Relaxed structures: Fd-3m Si(100) on Fm-3m ZrO2(110)

6 cells of Si(100) on 5 of ZrO2(110), with [01-3] along [1-11]; the film is strained by +4.6% and −1.4% in the plane and −1.2% along its normal. The learned potential PET-MAD placed the film on the substrate, for up to three pairs of terminations. DFT then relaxed up to 6 Å on each side of the interface, with the rest of the substrate held and the rest of the film rigid, and the same atoms of each slab alone.

The interface (H12O110Si102Zr55), relaxed in r2SCAN+rVV10:
279
Lattice="-7.1852 5.0807 0 -3.5926 -10.1614 0 0 0 57.6" pbc="T T F"
O -8.982 -6.299 7.247
O -5.389 -6.299 7.247
O -8.981 -3.853 7.248
O -5.389 -3.853 7.248
O -1.796 -3.853 7.248
O -8.982 -1.218 7.247
O -5.39 -1.218 7.247
O -1.797 -1.218 7.247
O -5.389 1.227 7.248
O -1.796 1.227 7.248
Zr -7.184 -5.083 7.511
Zr -3.592 -5.082 7.511
Zr -7.184 -0.002 7.511
Zr -3.592 -0.002 7.511
Zr -7.184 5.079 7.511
Zr -5.387 -7.622 8.902
Zr -8.98 -2.542 8.902
Zr -5.387 -2.542 8.902
Zr -1.795 -2.542 8.902
Zr -5.387 2.539 8.902
O -3.592 -8.889 9.085
O -7.184 -6.365 9.084
O -3.591 -6.365 9.084
O -7.184 -3.808 9.085
O -3.592 -3.808 9.085
O -7.184 -1.285 9.084
O -3.591 -1.285 9.084
O -7.184 1.272 9.085
O -3.592 1.272 9.085
O -7.184 3.796 9.084
O -5.388 -8.89 10.878
O -8.981 -6.342 10.878
O -5.389 -6.342 10.878
O -8.981 -3.81 10.878
O -5.388 -3.81 10.878
O -1.796 -3.81 10.878
O -8.981 -1.262 10.878
O -5.389 -1.262 10.878
O -1.796 -1.262 10.878
O -5.388 1.271 10.878
Zr -7.185 -5.081 10.951
Zr -3.593 -5.081 10.951
Zr -7.186 0 10.951
Zr -3.593 0 10.951
Zr 0 0 10.951
O -3.593 -8.891 12.667
Zr -5.389 -7.621 12.667
O -7.185 -6.351 12.667
O -3.593 -6.351 12.667
O -7.185 -3.811 12.667
O -3.593 -3.811 12.667
Zr -8.982 -2.54 12.667
Zr -5.389 -2.54 12.667
Zr -1.796 -2.54 12.667
O -7.185 -1.27 12.667
O -3.593 -1.27 12.667
O -7.185 1.27 12.667
O -3.593 1.27 12.667
Zr -5.389 2.54 12.667
O -7.185 3.81 12.667
O -5.389 -6.351 14.463
Zr -7.185 -5.081 14.463
Zr -3.593 -5.081 14.463
O -8.982 -3.811 14.463
O -5.389 -3.811 14.463
O -1.796 -3.811 14.463
O -8.982 -1.27 14.463
O -5.389 -1.27 14.463
O -1.796 -1.27 14.463
Zr -7.185 0 14.463
Zr -3.593 0 14.463
Zr 0 0 14.463
O -5.389 1.27 14.463
O -1.796 1.27 14.463
O -5.389 3.81 14.463
O -3.593 -8.891 16.259
Zr -5.389 -7.621 16.259
O -7.185 -6.351 16.259
O -3.593 -6.351 16.259
O -7.185 -3.811 16.259
O -3.593 -3.811 16.259
Zr -8.982 -2.54 16.259
Zr -5.389 -2.54 16.259
Zr -1.796 -2.54 16.259
O -7.185 -1.27 16.259
O -3.593 -1.27 16.259
O -7.185 1.27 16.259
O -3.593 1.27 16.259
Zr -5.389 2.54 16.259
O -7.185 3.81 16.259
O -5.389 -6.351 18.056
Zr -7.185 -5.081 18.056
Zr -3.593 -5.081 18.056
O -8.982 -3.811 18.056
O -5.389 -3.811 18.056
O -1.796 -3.811 18.056
O -8.982 -1.27 18.056
O -5.389 -1.27 18.056
O -1.796 -1.27 18.056
Zr -7.185 0 18.056
Zr -3.593 0 18.056
Zr 0 0 18.056
O -5.389 1.27 18.056
O -1.796 1.27 18.056
O -5.389 3.811 18.056
O -3.593 -8.891 19.852
Zr -5.389 -7.621 19.852
O -7.185 -6.351 19.852
O -3.593 -6.351 19.852
O -7.185 -3.811 19.852
O -3.593 -3.811 19.852
Zr -8.982 -2.54 19.852
Zr -5.389 -2.54 19.852
Zr -1.796 -2.54 19.852
O -7.185 -1.27 19.852
O -3.593 -1.27 19.852
O -7.185 1.27 19.852
O -3.593 1.27 19.852
Zr -5.389 2.54 19.852
O -7.185 3.81 19.852
O -1.788 -3.944 21.51
Zr -3.5 -5.085 21.616
O -9.038 -3.92 21.634
O -5.381 -1.332 21.556
Zr -7.224 -0.048 21.635
Zr -3.592 0.025 21.64
O -1.75 1.138 21.573
O -5.341 3.694 21.608
O -5.549 -6.447 21.701
Zr -10.751 -5.058 21.656
Zr -7.257 -5.138 21.655
O -5.293 -3.898 21.697
O -8.892 -1.396 21.706
O -5.459 1.182 21.748
O -1.847 -1.365 21.78
O -3.609 -6.288 23.324
O -7.199 -3.676 23.304
Zr -5.371 -2.587 23.325
O -3.524 1.45 23.294
O -3.625 -8.78 23.481
Zr -5.359 -7.539 23.547
O -3.36 -3.712 23.493
O -6.965 -1.151 23.541
O -7.417 1.363 23.508
Zr -5.451 2.423 23.458
O -6.992 3.909 23.515
Zr -9.006 -2.558 23.596
Zr -1.776 -2.352 23.576
O -3.817 -1.138 23.564
O -7.474 -6.228 23.68
O -5.337 -6.199 25.122
Zr -3.641 -5.031 25.105
O -5.345 -3.657 25.078
O -9.06 -1.143 25.117
Zr -3.423 0.211 25.117
O -5.388 1.077 25.057
Zr -6.984 -4.901 25.154
O -8.913 -4.004 25.172
O -1.8 -1.149 25.166
Zr -7.284 0.044 25.222
Zr -3.642 -10.047 25.293
O -5.416 -8.8 25.257
O -1.709 -3.76 25.906
O -6.257 -1.338 26.197
O -6.188 3.718 26.271
Si -8.381 -6.328 27.228
Si -1.94 -3.603 27.614
Si -3.354 -8.582 27.776
Si -4.097 -4.68 27.786
Si -5.845 -1.202 27.798
Si -3.719 -0.094 27.792
Si -4.062 2.025 28.74
Si -2.177 -1.537 28.827
Si -9.104 -4.856 28.913
Si -7.481 0.197 28.877
Si -3.801 -6.638 28.997
Si -5.514 -3.213 28.962
Si -5.771 -7.418 30.133
Si -0.334 -0.606 30.099
Si -7.367 -4.012 30.245
Si -5.736 1.18 30.203
Si -3.823 -2.331 30.341
Si -9.194 -0.722 30.281
Si -4.798 -9.084 31.519
Si -6.54 -5.728 31.585
Si -2.933 -4.066 31.617
Si -8.299 -2.367 31.636
Si -4.783 -0.564 31.573
Si -6.599 2.831 31.581
Si -2.964 -8.242 32.902
Si -8.353 -6.548 32.902
Si -4.76 -4.855 32.902
Si -1.167 -3.161 32.902
Si -6.556 -1.468 32.902
Si -2.964 0.226 32.902
Si -3.861 -6.549 34.267
Si -9.251 -4.855 34.267
Si -5.658 -3.162 34.267
Si -2.065 -1.468 34.267
Si -7.454 0.225 34.267
Si -3.861 1.919 34.267
Si -5.658 -7.395 35.584
Si -2.066 -5.702 35.584
Si -7.455 -4.008 35.584
Si -3.862 -2.315 35.584
Si -0.269 -0.621 35.584
Si -5.658 1.073 35.584
Si -4.76 -9.089 36.949
Si -6.556 -5.702 36.949
Si -2.963 -4.009 36.949
Si -8.352 -2.315 36.949
Si -4.76 -0.621 36.949
Si -6.556 2.766 36.949
Si -2.964 -8.242 38.266
Si -8.353 -6.548 38.266
Si -4.76 -4.855 38.266
Si -1.167 -3.161 38.266
Si -6.556 -1.468 38.266
Si -2.964 0.226 38.266
Si -3.861 -6.549 39.631
Si -9.251 -4.855 39.631
Si -5.658 -3.162 39.631
Si -2.065 -1.468 39.631
Si -7.454 0.225 39.631
Si -3.861 1.919 39.631
Si -5.658 -7.395 40.948
Si -2.066 -5.702 40.948
Si -7.455 -4.008 40.948
Si -3.862 -2.315 40.948
Si -0.269 -0.621 40.948
Si -5.658 1.073 40.948
Si -4.76 -9.089 42.313
Si -6.556 -5.702 42.313
Si -2.963 -4.009 42.313
Si -8.352 -2.315 42.313
Si -4.76 -0.621 42.313
Si -6.556 2.766 42.313
Si -2.964 -8.242 43.63
Si -8.353 -6.548 43.63
Si -4.76 -4.855 43.63
Si -1.167 -3.161 43.63
Si -6.556 -1.468 43.63
Si -2.964 0.226 43.63
Si -3.861 -6.548 44.993
Si -9.25 -4.855 44.993
Si -5.657 -3.161 44.993
Si -2.065 -1.468 44.993
Si -7.454 0.226 44.993
Si -3.861 1.92 44.993
Si -5.648 -7.41 46.308
Si -2.056 -5.717 46.308
Si -7.445 -4.023 46.308
Si -3.852 -2.329 46.308
Si -0.259 -0.636 46.308
Si -5.648 1.058 46.308
Si -4.745 -9.103 47.671
Si -6.541 -5.716 47.671
Si -2.948 -4.022 47.671
Si -8.337 -2.329 47.671
Si -4.745 -0.635 47.671
Si -6.541 2.752 47.671
Si -3.08 -7.975 48.922
Si -8.469 -6.281 48.922
Si -4.876 -4.588 48.922
Si -1.284 -2.894 48.922
Si -6.673 -1.201 48.922
Si -3.08 0.493 48.922
H -3.701 -6.643 49.14
H -9.089 -4.949 49.14
H -5.497 -3.255 49.14
H -1.904 -1.562 49.14
H -7.293 0.132 49.14
H -3.7 1.825 49.14
H -8.256 -6.788 50.301
H -4.664 -5.095 50.301
H -10.053 -3.401 50.301
H -6.46 -1.708 50.301
H -2.867 -0.014 50.301
H -8.256 1.68 50.301

The strained slab of Fd-3m Si(100) alone (H12Si102), relaxed in r2SCAN+rVV10:
114
Lattice="-7.1852 5.0807 0 -3.5926 -10.1614 0 0 0 35.84" pbc="T T F"
Si -5.967 -1.117 6.428
Si -1.853 -3.51 6.52
Si -7.675 -5.914 6.808
Si -9.302 -2.587 6.85
Si -3.888 -4.426 7.076
Si -3.955 -0.128 7.058
Si -3.973 -6.638 7.74
Si -7.475 0.204 7.718
Si -9.427 -4.763 7.777
Si -5.614 -3.021 7.76
Si -2.209 -1.554 7.792
Si -4.064 2.085 7.825
Si -7.394 -4.06 9.013
Si -5.743 -7.452 9.116
Si -9.19 -0.751 9.078
Si -0.391 -0.641 9.076
Si -5.803 1.121 9.149
Si -3.905 -2.326 9.269
Si -4.822 -9.125 10.484
Si -6.586 -5.736 10.474
Si -2.967 -4.109 10.495
Si -8.361 -2.426 10.49
Si -4.855 -0.59 10.528
Si -6.648 2.802 10.516
Si -3.015 -8.272 11.816
Si -8.404 -6.579 11.816
Si -4.811 -4.885 11.816
Si -1.219 -3.192 11.816
Si -6.608 -1.498 11.816
Si -3.015 0.196 11.816
Si -3.913 -6.579 13.182
Si -9.302 -4.886 13.182
Si -5.709 -3.192 13.182
Si -2.116 -1.499 13.182
Si -7.505 0.195 13.182
Si -3.913 1.889 13.182
Si -5.71 -7.426 14.498
Si -2.117 -5.732 14.498
Si -7.506 -4.038 14.498
Si -3.913 -2.345 14.498
Si -0.321 -0.651 14.498
Si -5.71 1.042 14.498
Si -4.811 -9.12 15.864
Si -6.607 -5.732 15.864
Si -3.015 -4.039 15.864
Si -8.404 -2.345 15.864
Si -4.811 -0.652 15.864
Si -6.607 2.735 15.864
Si -3.015 -8.272 17.18
Si -8.404 -6.579 17.18
Si -4.811 -4.885 17.18
Si -1.219 -3.192 17.18
Si -6.608 -1.498 17.18
Si -3.015 0.196 17.18
Si -3.913 -6.579 18.546
Si -9.302 -4.886 18.546
Si -5.709 -3.192 18.546
Si -2.116 -1.499 18.546
Si -7.505 0.195 18.546
Si -3.913 1.889 18.546
Si -5.71 -7.426 19.862
Si -2.117 -5.732 19.862
Si -7.506 -4.038 19.862
Si -3.913 -2.345 19.862
Si -0.321 -0.651 19.862
Si -5.71 1.042 19.862
Si -4.811 -9.12 21.228
Si -6.607 -5.732 21.228
Si -3.015 -4.039 21.228
Si -8.404 -2.345 21.228
Si -4.811 -0.652 21.228
Si -6.607 2.735 21.228
Si -3.015 -8.272 22.544
Si -8.404 -6.579 22.544
Si -4.811 -4.885 22.544
Si -1.219 -3.192 22.544
Si -6.608 -1.498 22.544
Si -3.015 0.196 22.544
Si -3.912 -6.578 23.907
Si -9.301 -4.885 23.907
Si -5.708 -3.191 23.907
Si -2.116 -1.498 23.907
Si -7.505 0.196 23.907
Si -3.912 1.889 23.907
Si -5.7 -7.44 25.222
Si -2.107 -5.747 25.222
Si -7.496 -4.053 25.222
Si -3.903 -2.36 25.222
Si -0.311 -0.666 25.222
Si -5.7 1.027 25.222
Si -4.796 -9.133 26.586
Si -6.592 -5.746 26.586
Si -3 -4.053 26.586
Si -8.389 -2.359 26.586
Si -4.796 -0.666 26.586
Si -6.592 2.722 26.586
Si -3.131 -8.005 27.836
Si -8.52 -6.311 27.836
Si -4.928 -4.618 27.836
Si -1.335 -2.924 27.836
Si -6.724 -1.231 27.836
Si -3.131 0.463 27.836
H -3.752 -6.673 28.054
H -9.141 -4.979 28.054
H -5.548 -3.286 28.054
H -1.956 -1.592 28.054
H -7.344 0.101 28.054
H -3.752 1.795 28.054
H -8.308 -6.818 29.215
H -4.715 -5.125 29.215
H -10.104 -3.431 29.215
H -6.511 -1.738 29.215
H -2.919 -0.044 29.215
H -8.308 1.649 29.215
